Relaxed structures from a DFT study of atomic Cl adsorbed on hydroxylated wurtzite ZnO(0001), with 5.6 bridging OH per nm²

They can include metastable forms and reference structures, such as a clean host or a free molecule. Learned potentials proposed many of the starting structures, and made any amorphous part.

A slab (ClH12O54Zn48, net moment 1 μB), relaxed in r2SCAN+rVV10 with the first 54 atoms held:
115
Lattice="11.174 0 0 -5.587 9.677 0 0 0 29" pbc="T T F"
H 0.863 1.576 5
H 6.45 1.576 5
H 0.863 4.802 5
H 6.45 4.801 5
H 0.863 8.027 5
H 6.45 8.027 5
O 0.86 1.577 5.964
O 6.447 1.577 5.964
O 3.672 3.197 5.997
O 9.259 3.197 5.997
O 0.86 4.803 5.964
O 6.447 4.803 5.964
O -1.915 6.423 5.997
O 3.672 6.423 5.997
O 0.86 8.028 5.964
O 6.447 8.029 5.964
O -1.915 9.648 5.997
O 3.672 9.649 5.997
Zn 4.475 1.585 6.592
Zn 10.062 1.585 6.592
Zn 1.898 3.19 6.626
Zn 7.486 3.19 6.626
Zn -1.112 4.81 6.592
Zn 4.475 4.81 6.592
Zn -3.688 6.416 6.626
Zn 1.899 6.416 6.626
Zn -1.112 8.036 6.592
Zn 4.475 8.036 6.592
Zn -3.688 9.642 6.626
Zn 1.898 9.642 6.626
O 4.606 1.587 8.586
O 10.193 1.587 8.586
O 1.752 3.179 8.559
O 7.339 3.179 8.559
O -0.981 4.812 8.586
O 4.606 4.812 8.586
O 1.752 6.405 8.559
O 7.339 6.405 8.559
O -0.981 8.038 8.586
O 4.606 8.038 8.586
O -3.836 9.63 8.559
O 1.752 9.63 8.559
Zn 3.638 3.2 9.166
Zn 9.225 3.2 9.166
Zn -1.949 6.425 9.166
Zn 3.638 6.425 9.166
Zn -1.949 9.651 9.166
Zn 3.638 9.651 9.166
Zn 0.864 1.565 9.272
Zn 6.451 1.565 9.272
Zn 0.864 4.791 9.272
Zn 6.451 4.79 9.272
Zn 0.864 8.016 9.272
Zn 6.451 8.016 9.272
O 3.57 3.204 11.129
O 9.183 3.215 11.118
O -1.958 6.388 11.137
O 3.609 6.428 11.117
O 3.596 9.631 11.14
O -1.985 9.66 11.137
O 0.881 1.546 11.227
O 6.436 1.571 11.228
O 0.908 4.8 11.225
O 6.455 4.805 11.209
O 6.457 7.987 11.236
O 0.882 8.071 11.208
Zn 10.13 1.592 11.676
Zn 4.541 4.808 11.726
Zn -1.025 8.03 11.684
Zn 4.529 1.618 11.768
Zn -0.989 4.783 11.768
Zn 4.543 8.018 11.776
Zn 7.355 3.191 11.898
Zn 1.79 6.449 11.897
Zn 7.397 6.381 11.936
Zn -3.801 9.599 11.911
Zn 1.769 3.172 11.978
Zn 1.783 9.662 11.97
O 10.094 1.639 13.59
O 4.558 4.822 13.628
O -1.053 8.03 13.602
O 4.431 1.676 13.696
O -0.887 4.727 13.701
O 4.519 8.012 13.712
O 7.358 3.202 13.842
O 1.804 6.601 13.825
O 1.687 3.073 13.95
O 7.501 6.326 13.913
O -3.784 9.497 13.915
O 7.401 0.059 13.961
Zn -1.768 6.358 14.342
Zn -1.868 9.651 14.305
Zn 9.321 0.01 14.367
Zn 0.705 1.444 14.414
Zn 9.239 3.212 14.373
Zn 3.621 3.327 14.544
Zn 3.674 6.354 14.508
Zn 6.325 7.909 14.526
Zn 6.238 1.642 14.593
Zn 6.304 4.779 14.578
Zn 0.913 4.943 14.622
Zn 0.693 8.098 14.558
O 10.878 0.194 15.705
O 5.444 3.199 15.727
O 2.694 4.857 15.712
O -0.221 6.443 15.69
O 5.502 6.45 15.705
O -0.291 9.644 15.668
H 10.627 0.657 16.513
Cl -1.636 3.196 16.61
H -0.386 6.297 16.626
H -0.395 9.598 16.622
H 5.5 3.21 16.686
H 2.709 4.848 16.672
H 5.493 6.505 16.664

A slab (H12O54Zn48), relaxed in r2SCAN+rVV10 with the first 54 atoms held:
114
Lattice="11.174 0 0 -5.587 9.677 0 0 0 29" pbc="T T F"
H 0.863 1.576 5
H 6.45 1.576 5
H 0.863 4.802 5
H 6.45 4.801 5
H 0.863 8.027 5
H 6.45 8.027 5
O 0.86 1.577 5.964
O 6.447 1.577 5.964
O 3.672 3.197 5.997
O 9.259 3.197 5.997
O 0.86 4.803 5.964
O 6.447 4.803 5.964
O -1.915 6.423 5.997
O 3.672 6.423 5.997
O 0.86 8.028 5.964
O 6.447 8.029 5.964
O -1.915 9.648 5.997
O 3.672 9.649 5.997
Zn 4.475 1.585 6.592
Zn 10.062 1.585 6.592
Zn 1.898 3.19 6.626
Zn 7.486 3.19 6.626
Zn -1.112 4.81 6.592
Zn 4.475 4.81 6.592
Zn -3.688 6.416 6.626
Zn 1.899 6.416 6.626
Zn -1.112 8.036 6.592
Zn 4.475 8.036 6.592
Zn -3.688 9.642 6.626
Zn 1.898 9.642 6.626
O 4.606 1.587 8.586
O 10.193 1.587 8.586
O 1.752 3.179 8.559
O 7.339 3.179 8.559
O -0.981 4.812 8.586
O 4.606 4.812 8.586
O 1.752 6.405 8.559
O 7.339 6.405 8.559
O -0.981 8.038 8.586
O 4.606 8.038 8.586
O -3.836 9.63 8.559
O 1.752 9.63 8.559
Zn 3.638 3.2 9.166
Zn 9.225 3.2 9.166
Zn -1.949 6.425 9.166
Zn 3.638 6.425 9.166
Zn -1.949 9.651 9.166
Zn 3.638 9.651 9.166
Zn 0.864 1.565 9.272
Zn 6.451 1.565 9.272
Zn 0.864 4.791 9.272
Zn 6.451 4.79 9.272
Zn 0.864 8.016 9.272
Zn 6.451 8.016 9.272
O 3.571 3.205 11.128
O -1.963 6.399 11.137
O 3.609 6.432 11.113
O 3.591 9.627 11.142
O -1.986 9.66 11.133
O 0.893 1.548 11.23
O 6.423 1.557 11.226
O 9.188 3.216 11.165
O 0.916 4.803 11.226
O 6.446 4.821 11.205
O 6.457 7.991 11.236
O 0.884 8.069 11.209
Zn 10.155 1.556 11.644
Zn -0.963 4.829 11.735
Zn 4.532 4.813 11.726
Zn -1.018 8.041 11.678
Zn 4.518 1.615 11.769
Zn 7.296 3.19 11.846
Zn 4.548 8.011 11.775
Zn 7.397 6.389 11.937
Zn 1.806 6.458 11.895
Zn -3.791 9.591 11.907
Zn 1.783 3.175 11.974
Zn 1.784 9.657 11.972
O 10.129 1.605 13.6
O 4.546 4.827 13.633
O -1.044 8.036 13.601
O 4.424 1.675 13.704
O -0.88 4.75 13.722
O 4.525 8.016 13.715
O 7.328 3.196 13.834
O 1.806 6.596 13.831
Zn 9.204 3.223 13.901
O 7.497 6.326 13.918
O -3.777 9.498 13.918
O 7.398 0.062 13.971
O 1.684 3.093 13.957
Zn -1.777 6.392 14.341
Zn -1.862 9.649 14.306
Zn 0.752 1.433 14.392
Zn 3.726 9.662 14.361
Zn 3.633 3.329 14.538
Zn 3.681 6.362 14.505
Zn 6.33 7.906 14.512
Zn 0.703 8.1 14.535
Zn 6.219 1.623 14.58
Zn 6.286 4.797 14.559
Zn 0.958 4.951 14.597
O 10.877 0.223 15.722
O 5.462 3.2 15.746
O 2.697 4.852 15.746
O -0.245 6.415 15.717
O 5.493 6.469 15.731
O -0.306 9.624 15.696
H -0.426 9.597 16.648
H 10.769 0.392 16.661
H 5.422 3.219 16.705
H 2.726 4.873 16.705
H -0.361 6.458 16.669
H 5.468 6.514 16.69
